Relaxed point defects in SnAs2O5 (Pbcn)

Each is one defect in a periodic cell, named by the atoms that it adds and removes. Nearby atoms may have rearranged, and its site needn't be the most stable one. Unless it was free, the lattice is the bulk crystal's, which may come from another functional.

Zr in place of one As atom (As31O80Sn16Zr, charge +1), loosely relaxed in r2SCAN:
128
Lattice="6.9915 -10.4751 0 6.9915 10.4751 0 6.9915 0 12.1076" pbc="T T T"
As 4.27 -1.625 0.045
As 11.266 -1.634 0.033
As 6.194 3.631 0.147
As 6.22 -6.811 0.249
O 4.564 -5.919 0.34
O 5.944 -0.714 0.287
O 12.927 -0.719 0.283
O 4.551 4.549 0.284
O 4.747 -3.089 0.903
O 11.756 -3.093 0.894
O 5.637 2.141 0.919
O 12.637 2.142 0.928
O 3.435 -0.766 1.398
O 10.422 -0.769 1.374
Sn 10.479 -4.554 1.498
Sn 6.957 0.695 1.493
Sn 13.941 0.679 1.506
Sn 10.457 5.939 1.534
O 6.926 4.47 1.576
O 6.87 -6.017 1.758
O 8.238 -8.321 2.07
O 9.168 -3.102 2.076
O 8.238 2.161 2.093
O 9.155 7.399 2.109
O 9.452 -5.963 2.735
O 8.057 -0.693 2.682
O 15.047 -0.665 2.721
O 9.423 4.538 2.728
As 2.715 -1.569 2.843
As 9.712 -1.594 2.82
As 7.747 3.629 2.947
As 7.812 -6.893 3.003
As 6.215 -3.631 3.097
As 13.227 -3.621 3.079
As 11.253 1.566 3.223
O 11.556 -4.52 3.298
O 5.965 0.687 3.326
As 4.302 1.555 3.294
O 11.541 5.948 3.34
O 12.918 0.677 3.356
O 12.734 -2.16 3.93
O 4.858 3.106 3.95
O 5.732 -2.163 3.973
O 11.799 3.072 3.97
O 7.064 -4.484 4.445
Sn 10.548 -5.89 4.526
Sn 7.036 -0.691 4.515
Sn 10.502 4.541 4.538
O 7.03 5.973 4.452
Sn 14.011 -0.702 4.556
O 10.509 0.762 4.666
O 3.798 0.749 4.808
O 15.294 -2.186 5.128
O 8.334 -2.135 5.108
O 9.208 3.098 5.149
O 9.513 -7.308 5.504
O 9.454 -4.503 5.729
O 7.972 0.739 5.749
O 15.052 0.6 5.818
O 9.423 5.907 5.75
As 14.745 -3.68 5.884
As 7.791 -3.633 5.875
As 9.655 1.628 6.007
As 11.262 8.831 6.02
As 11.215 -1.619 6.082
As 13.211 3.645 6.168
O 11.638 -5.79 6.32
O 5.907 -0.735 6.31
O 12.856 -0.703 6.325
As 6.147 3.631 6.266
Zr 9.904 -8.952 6.396
O 11.582 4.59 6.361
O 12.358 -8.375 6.938
O 11.732 -3.035 7.004
O 12.686 2.185 7.01
O 11.703 7.452 7.006
O 17.348 -0.6 7.318
O 10.354 -0.75 7.414
Sn 13.899 0.649 7.534
Sn 6.85 0.68 7.529
O 14.091 4.448 7.539
Sn 10.468 -4.512 7.567
Sn 10.452 5.941 7.572
O 13.736 -6.034 7.772
O 15.394 2.063 8.009
O 16.165 -3.017 8.116
O 8.08 2.185 8.078
O 9.135 -3.089 8.17
O 9.497 -5.997 8.746
O 8.003 -0.655 8.744
As 16.7 -1.515 8.838
O 15.043 -0.666 8.759
O 9.381 4.544 8.76
As 9.672 -1.556 8.876
As 14.857 3.569 8.899
As 7.705 3.622 9.044
As 13.206 -3.608 9.136
As 13.219 6.822 9.124
As 11.266 1.589 9.24
O 11.532 -4.513 9.386
O 5.859 0.653 9.377
O 12.945 0.705 9.387
As 18.248 1.59 9.364
O 11.531 5.93 9.366
O 11.863 -7.388 10.047
O 12.733 -2.137 9.987
O 11.798 3.095 9.979
O 12.749 8.29 9.977
O 14.045 -4.469 10.483
O 14.08 5.961 10.455
Sn 10.542 -5.914 10.605
Sn 7.023 -0.713 10.595
Sn 14.018 -0.687 10.6
Sn 10.484 4.538 10.569
O 10.545 0.761 10.67
O 17.583 0.751 10.783
O 15.344 -2.149 11.131
O 16.255 3.066 11.131
O 8.328 -2.173 11.164
O 9.223 3.069 11.181
O 16.405 -4.567 11.786
O 8.037 0.696 11.796
O 15.047 0.72 11.804
O 16.421 5.9 11.8
As 14.775 -3.635 11.915
As 14.764 6.8 11.912
As 9.71 1.605 12.038
As 16.688 1.644 12.091

Zr in place of one As atom (As31O80Sn16Zr, charge -1), loosely relaxed in r2SCAN:
128
Lattice="6.9915 -10.4751 0 6.9915 10.4751 0 6.9915 0 12.1076" pbc="T T T"
As 11.28 -1.665 0.044
As 2.686 1.661 0.024
As 4.377 -1.583 0.067
As 9.809 1.686 0.055
As 6.202 3.575 0.117
As 6.231 -6.74 0.212
O 4.566 -5.884 0.332
O 12.945 -0.746 0.261
O 4.551 4.506 0.303
O 6.063 -0.776 0.423
O 12.644 2.189 0.818
O 11.758 -3.15 0.877
O 4.769 -3.085 0.916
O 5.688 2.124 0.979
O 3.457 -0.753 1.384
O 10.479 -0.789 1.413
Sn 13.895 0.716 1.434
Sn 10.468 -4.602 1.513
O 7.03 4.428 1.485
Sn 10.468 5.962 1.544
Sn 7.016 0.699 1.569
O 6.829 -6.007 1.761
O 8.17 -8.319 2.118
O 9.186 -3.121 2.09
O 9.168 7.418 2.12
O 8.289 2.156 2.228
O 14.998 -0.669 2.599
O 9.405 -5.978 2.745
O 8.087 -0.705 2.743
As 9.735 -1.614 2.838
As 2.681 -1.52 2.819
O 9.425 4.577 2.756
As 7.749 -6.881 3.038
As 7.754 3.662 2.95
As 6.229 6.699 3.021
As 6.224 -3.609 3.099
As 11.181 1.645 3.129
O 12.807 0.673 3.2
O 11.544 -4.618 3.295
O 11.543 5.974 3.346
O 6.007 0.691 3.391
As 4.311 1.498 3.382
O 12.656 -2.235 3.604
O 4.848 3.082 3.948
O 5.744 -2.144 3.963
O 11.754 3.095 3.97
Sn 13.843 -0.768 4.335
O 7.062 -4.485 4.439
Sn 10.503 -5.974 4.547
O 10.383 0.789 4.503
Sn 7.046 -0.696 4.569
Sn 10.493 4.593 4.574
O 6.911 5.981 4.553
O 3.852 0.749 4.912
O 15.174 -2.161 5.008
O 8.288 -2.177 5.159
O 9.208 3.144 5.205
O 9.336 -7.398 5.304
O 14.767 0.573 5.581
O 9.395 5.995 5.749
O 9.431 -4.562 5.755
As 11.027 -1.836 5.85
O 12.481 -0.777 5.832
O 8.021 0.747 5.762
As 7.767 -3.691 5.901
As 14.709 -3.608 5.891
As 9.711 1.626 5.965
As 11.264 8.916 6.061
Zr 16.448 1.385 6.248
As 6.184 3.623 6.231
As 13.183 3.668 6.187
O 11.575 -5.904 6.362
O 5.934 -0.697 6.365
O 11.559 4.714 6.369
O 11.73 -3.074 6.939
O 12.576 2.249 6.951
O 5.584 2.156 7.057
O 11.681 7.552 7.1
O 10.232 -0.83 7.161
O 17.268 -0.555 7.272
Sn 13.444 0.373 7.435
O 13.914 -5.985 7.638
Sn 10.496 -4.539 7.59
Sn 6.954 0.718 7.563
O 14.061 4.433 7.585
Sn 10.422 6.017 7.598
O 15.497 2.153 7.911
O 8.245 2.178 8.146
O 9.162 -3.101 8.177
O 16.144 -2.973 8.201
As 9.733 -1.524 8.736
O 8.054 -0.669 8.73
O 9.493 -5.945 8.785
O 9.386 4.589 8.783
As 16.852 -1.501 8.92
As 14.878 3.488 8.886
As 7.75 3.647 9
As 13.255 -3.549 9.149
O 15.387 -0.563 9.085
As 13.229 6.796 9.146
O 11.557 -4.473 9.415
O 5.957 0.668 9.419
As 18.313 1.584 9.388
O 11.53 5.949 9.402
As 11.554 1.429 9.527
O 11.88 -7.354 10.044
O 12.871 -2.046 9.978
O 11.766 3.114 9.987
O 12.812 8.27 10.019
O 13.154 0.989 10.167
O 14.089 -4.413 10.479
O 14.106 5.946 10.478
Sn 10.536 -5.902 10.602
Sn 7.083 -0.724 10.594
Sn 10.477 4.53 10.579
Sn 14.194 -0.647 10.713
O 10.544 0.756 10.865
O 17.693 0.783 10.864
O 8.407 -2.167 11.139
O 9.191 3.083 11.204
O 16.276 3.068 11.174
O 15.418 -2.176 11.318
O 16.398 -4.613 11.825
O 8.046 0.709 11.807
O 16.423 5.912 11.824
As 14.793 6.828 11.906
As 14.782 -3.662 11.982
O 15.231 0.679 12.002

Zr in place of one As atom (As31O80Sn16Zr, charge +1), loosely relaxed in HSE06:
128
Lattice="6.9915 -10.4751 0 6.9915 10.4751 0 6.9915 0 12.1076" pbc="T T T"
As 11.272 -1.63 0.047
As 4.279 -1.62 0.061
As 6.179 3.633 0.159
As 6.207 -6.811 0.259
O 4.558 -5.917 0.341
O 5.947 -0.703 0.288
O 12.926 -0.708 0.282
O 4.542 4.553 0.287
O 4.745 -3.082 0.923
O 11.749 -3.086 0.914
O 5.646 2.143 0.932
O 12.646 2.144 0.944
O 3.433 -0.767 1.402
O 10.417 -0.773 1.376
Sn 10.477 -4.551 1.501
Sn 6.961 0.701 1.49
Sn 13.943 0.683 1.502
Sn 10.459 5.942 1.535
O 6.93 4.467 1.571
O 6.87 -6.024 1.753
O 8.236 -8.32 2.062
O 9.172 -3.1 2.062
O 8.24 2.167 2.072
O 9.161 7.399 2.093
O 9.451 -5.958 2.739
O 8.052 -0.687 2.682
O 15.035 -0.665 2.718
O 9.429 4.547 2.728
As 2.696 -1.569 2.831
As 9.698 -1.594 2.81
As 7.761 3.631 2.93
As 7.819 -6.891 2.991
As 6.21 -3.642 3.111
As 13.211 -3.627 3.096
As 11.268 1.569 3.235
O 11.549 -4.533 3.304
O 5.977 0.68 3.328
As 4.32 1.552 3.314
O 11.54 5.937 3.341
O 12.924 0.674 3.356
O 12.73 -2.167 3.948
O 5.742 -2.175 3.987
O 4.856 3.102 3.967
O 11.796 3.071 3.99
O 7.069 -4.486 4.45
Sn 10.545 -5.904 4.529
Sn 7.036 -0.7 4.516
Sn 10.504 4.539 4.538
O 7.027 5.978 4.459
Sn 14.004 -0.711 4.556
O 10.514 0.77 4.666
O 3.806 0.753 4.821
O 15.286 -2.186 5.113
O 8.329 -2.143 5.095
O 9.215 3.095 5.132
O 9.509 -7.328 5.491
O 9.46 -4.511 5.734
O 7.972 0.727 5.746
O 9.433 5.908 5.749
O 15.041 0.586 5.816
As 14.761 -3.678 5.873
As 7.804 -3.639 5.867
As 9.648 1.627 5.995
As 11.271 8.847 6.03
As 11.219 -1.615 6.095
As 13.2 3.648 6.181
O 11.623 -5.8 6.33
O 5.909 -0.719 6.314
O 12.852 -0.696 6.327
As 6.135 3.635 6.277
Zr 9.874 -8.962 6.375
O 11.58 4.596 6.364
O 12.375 -8.367 6.955
O 11.727 -3.028 7.019
O 12.695 2.187 7.028
O 11.697 7.474 7.029
O 17.338 -0.595 7.312
O 10.348 -0.751 7.416
Sn 13.895 0.647 7.529
Sn 6.858 0.688 7.528
O 14.086 4.442 7.545
Sn 10.47 -4.503 7.571
Sn 10.454 5.952 7.573
O 13.743 -6.039 7.769
O 15.399 2.067 7.981
O 16.166 -3.01 8.094
O 8.084 2.191 8.072
O 9.141 -3.083 8.158
O 9.498 -5.987 8.742
O 7.995 -0.65 8.747
As 16.686 -1.511 8.821
O 15.039 -0.658 8.755
O 9.384 4.559 8.757
As 9.658 -1.552 8.868
As 14.875 3.568 8.887
As 7.72 3.628 9.034
As 13.195 -3.614 9.147
As 13.206 6.823 9.136
As 11.28 1.59 9.25
O 11.527 -4.525 9.389
O 5.864 0.655 9.371
O 12.952 0.697 9.382
As 18.262 1.589 9.36
O 11.526 5.925 9.366
O 12.735 -2.143 9.999
O 11.793 3.094 9.989
O 12.751 8.288 9.993
O 11.854 -7.393 10.054
O 14.044 -4.464 10.486
O 14.078 5.966 10.455
Sn 10.543 -5.922 10.604
Sn 7.022 -0.718 10.598
Sn 14.015 -0.695 10.601
Sn 10.486 4.535 10.566
O 10.55 0.767 10.669
O 17.581 0.752 10.767
O 8.323 -2.175 11.149
O 15.338 -2.15 11.114
O 16.257 3.061 11.119
O 9.227 3.065 11.165
O 16.414 -4.571 11.783
O 8.035 0.687 11.794
O 15.045 0.71 11.799
O 16.431 5.897 11.796
As 14.793 -3.635 11.901
As 14.78 6.799 11.899
As 9.699 1.602 12.024
As 16.682 1.635 12.07

Zr in place of one As atom (As31O80Sn16Zr, charge -1), loosely relaxed in HSE06:
128
Lattice="6.9915 -10.4751 0 6.9915 10.4751 0 6.9915 0 12.1076" pbc="T T T"
As 2.671 1.651 0.004
As 9.803 1.673 0.047
As 11.287 -1.662 0.058
As 4.389 -1.576 0.088
As 6.194 3.571 0.127
As 6.216 -6.74 0.217
O 4.56 -5.876 0.334
O 12.941 -0.736 0.259
O 4.552 4.507 0.307
O 6.066 -0.77 0.439
O 12.639 2.194 0.83
O 4.767 -3.076 0.941
O 11.754 -3.146 0.894
O 5.702 2.126 1.001
O 3.45 -0.756 1.389
O 10.477 -0.799 1.423
Sn 13.887 0.724 1.432
Sn 10.47 -4.602 1.512
O 7.041 4.422 1.474
Sn 10.47 5.969 1.543
Sn 7.024 0.7 1.576
O 6.831 -6.009 1.752
O 8.162 -8.313 2.104
O 9.189 -3.126 2.081
O 9.17 7.42 2.108
O 8.293 2.159 2.22
O 14.986 -0.663 2.596
O 9.404 -5.972 2.746
As 9.726 -1.623 2.836
As 2.663 -1.52 2.807
O 8.09 -0.705 2.753
O 9.432 4.588 2.754
As 7.772 3.666 2.935
As 7.756 -6.874 3.017
As 13.206 -3.784 3.032
As 6.214 -3.614 3.114
As 11.189 1.648 3.138
O 12.805 0.67 3.197
O 11.536 -4.631 3.293
O 11.541 5.966 3.348
O 6.016 0.68 3.401
As 4.329 1.5 3.398
O 12.651 -2.245 3.614
O 5.75 -2.152 3.981
O 4.853 3.083 3.964
O 11.75 3.096 3.977
Sn 13.834 -0.779 4.329
O 7.063 -4.479 4.447
Sn 10.502 -5.981 4.549
O 10.395 0.794 4.504
Sn 7.048 -0.705 4.575
Sn 10.492 4.591 4.575
O 6.907 5.99 4.559
O 3.854 0.762 4.926
O 15.168 -2.166 5
O 8.293 -2.18 5.153
O 9.214 3.138 5.185
O 9.347 -7.418 5.284
O 14.761 0.554 5.574
O 9.44 -4.565 5.753
O 12.488 -0.783 5.839
O 8.018 0.737 5.763
O 9.394 5.988 5.752
As 7.784 -3.692 5.897
As 14.72 -3.608 5.885
As 11.03 -1.834 5.858
As 9.7 1.622 5.952
As 11.272 8.937 6.077
Zr 16.429 1.378 6.228
As 6.179 3.635 6.239
As 13.173 3.694 6.186
O 11.569 -5.903 6.366
O 5.938 -0.682 6.369
O 11.556 4.729 6.363
O 11.718 -3.069 6.944
O 12.578 2.269 6.93
O 5.6 2.169 7.071
O 11.67 7.567 7.11
O 10.238 -0.833 7.159
O 17.264 -0.552 7.28
Sn 13.426 0.398 7.419
O 13.917 -5.979 7.636
Sn 10.501 -4.535 7.592
Sn 6.955 0.73 7.565
O 14.055 4.432 7.588
Sn 10.425 6.027 7.598
O 15.528 2.173 7.885
O 8.24 2.192 8.122
O 9.165 -3.098 8.157
O 16.145 -2.976 8.191
As 9.72 -1.524 8.723
O 8.047 -0.659 8.725
O 9.498 -5.931 8.784
O 9.397 4.597 8.779
As 16.836 -1.504 8.911
As 14.904 3.494 8.862
As 7.766 3.657 8.986
O 15.366 -0.579 9.088
As 13.244 -3.554 9.163
As 13.215 6.796 9.157
O 11.559 -4.489 9.416
O 5.963 0.67 9.422
As 18.321 1.587 9.394
O 11.532 5.932 9.396
As 11.565 1.416 9.541
O 12.873 -2.059 9.996
O 11.758 3.102 10.002
O 12.81 8.267 10.028
O 11.876 -7.354 10.054
O 13.145 0.961 10.199
O 14.096 -4.412 10.476
O 14.1 5.956 10.481
Sn 10.536 -5.908 10.603
Sn 7.075 -0.727 10.589
Sn 10.481 4.518 10.578
Sn 14.195 -0.66 10.722
O 10.521 0.753 10.846
O 17.689 0.782 10.858
O 8.398 -2.165 11.12
O 9.191 3.078 11.19
O 16.29 3.058 11.167
O 15.417 -2.184 11.322
O 16.411 -4.621 11.821
O 8.032 0.704 11.803
O 16.434 5.917 11.816
As 14.806 6.832 11.894
As 14.798 -3.674 11.974
O 15.233 0.666 12.011

Zr in place of one As atom (As31O80Sn16Zr, atomic moments summing to 0.9 μB), loosely relaxed in HSE06:
128
Lattice="6.9915 -10.4751 0 6.9915 10.4751 0 6.9915 0 12.1076" pbc="T T T"
As 11.273 -1.643 0.041
As 4.318 -1.6 0.067
As 6.207 -6.78 0.249
As 6.19 3.624 0.151
O 4.559 -5.896 0.333
O 5.991 -0.72 0.343
O 12.927 -0.719 0.262
O 4.551 4.544 0.298
O 4.753 -3.078 0.923
O 11.743 -3.106 0.905
O 5.673 2.138 0.939
O 12.632 2.165 0.893
O 3.444 -0.76 1.4
O 10.43 -0.782 1.379
Sn 10.469 -4.571 1.507
Sn 6.99 0.707 1.522
Sn 13.909 0.699 1.469
Sn 10.462 5.955 1.535
O 6.96 4.453 1.557
O 6.843 -6.022 1.766
O 8.192 -8.318 2.085
O 9.172 -3.11 2.067
O 8.263 2.17 2.127
O 9.164 7.411 2.091
O 9.433 -5.967 2.739
O 8.067 -0.691 2.704
O 15.004 -0.668 2.657
O 9.432 4.565 2.739
As 9.708 -1.603 2.812
As 2.674 -1.545 2.82
As 7.769 3.644 2.944
As 7.791 -6.886 3.013
As 13.214 -3.693 3.04
As 6.211 -3.627 3.108
As 11.226 1.605 3.193
O 11.547 -4.575 3.289
O 6.001 0.687 3.349
O 12.857 0.67 3.273
As 4.335 1.539 3.336
O 11.539 5.954 3.339
O 12.693 -2.201 3.779
O 5.743 -2.16 3.975
O 4.872 3.098 3.96
O 11.779 3.08 3.984
O 7.06 -4.484 4.446
Sn 10.542 -5.935 4.53
Sn 7.039 -0.7 4.536
Sn 13.917 -0.735 4.457
O 6.991 5.981 4.472
O 10.469 0.775 4.602
Sn 10.504 4.562 4.552
O 3.84 0.75 4.839
O 8.312 -2.16 5.099
O 15.228 -2.174 5.064
O 9.227 3.109 5.156
O 9.447 -7.355 5.393
O 9.455 -4.532 5.731
O 14.936 0.601 5.659
O 9.422 5.943 5.746
O 7.994 0.729 5.751
As 7.8 -3.659 5.87
As 14.74 -3.653 5.862
As 11.131 -1.716 5.959
As 9.677 1.621 5.985
O 12.666 -0.736 6.079
As 11.268 8.887 6.055
As 13.176 3.658 6.209
Zr 9.662 -9.027 6.272
O 11.608 -5.845 6.344
O 5.921 -0.707 6.335
As 6.165 3.638 6.273
O 11.571 4.657 6.365
O 11.722 -3.05 6.976
O 5.489 2.134 7.004
O 12.627 2.24 7.063
O 11.679 7.52 7.075
O 10.291 -0.791 7.281
O 17.301 -0.572 7.295
Sn 13.754 0.572 7.518
Sn 6.899 0.71 7.538
Sn 10.482 -4.518 7.57
O 14.071 4.459 7.565
Sn 10.437 5.983 7.585
O 13.803 -6.015 7.745
O 15.393 2.095 7.908
O 16.147 -3 8.134
O 8.151 2.192 8.097
O 9.151 -3.092 8.155
O 9.502 -5.981 8.744
O 8.015 -0.651 8.732
As 9.688 -1.535 8.788
O 9.395 4.569 8.771
As 16.767 -1.526 8.872
O 15.211 -0.63 8.939
As 14.881 3.537 8.864
As 7.741 3.634 9.03
As 13.216 -3.598 9.146
As 13.212 6.816 9.134
O 11.536 -4.515 9.395
O 5.9 0.659 9.387
As 11.34 1.527 9.374
As 18.284 1.588 9.364
O 11.531 5.928 9.379
O 13.004 0.763 9.623
O 12.799 -2.128 10.008
O 11.785 3.093 10.033
O 12.784 8.278 10.009
O 11.864 -7.381 10.053
O 14.103 5.965 10.446
O 14.081 -4.454 10.463
Sn 10.539 -5.919 10.595
Sn 7.048 -0.719 10.59
Sn 10.487 4.53 10.575
Sn 14.09 -0.691 10.661
O 10.557 0.763 10.798
O 17.618 0.765 10.795
O 8.361 -2.166 11.134
O 16.27 3.063 11.141
O 15.369 -2.174 11.229
O 9.22 3.072 11.193
O 16.412 -4.596 11.802
O 8.03 0.698 11.801
O 16.433 5.905 11.799
As 14.787 -3.671 11.931
O 15.112 0.705 11.879
As 14.794 6.814 11.884
As 9.68 1.63 12.092
As 16.73 1.651 12.102
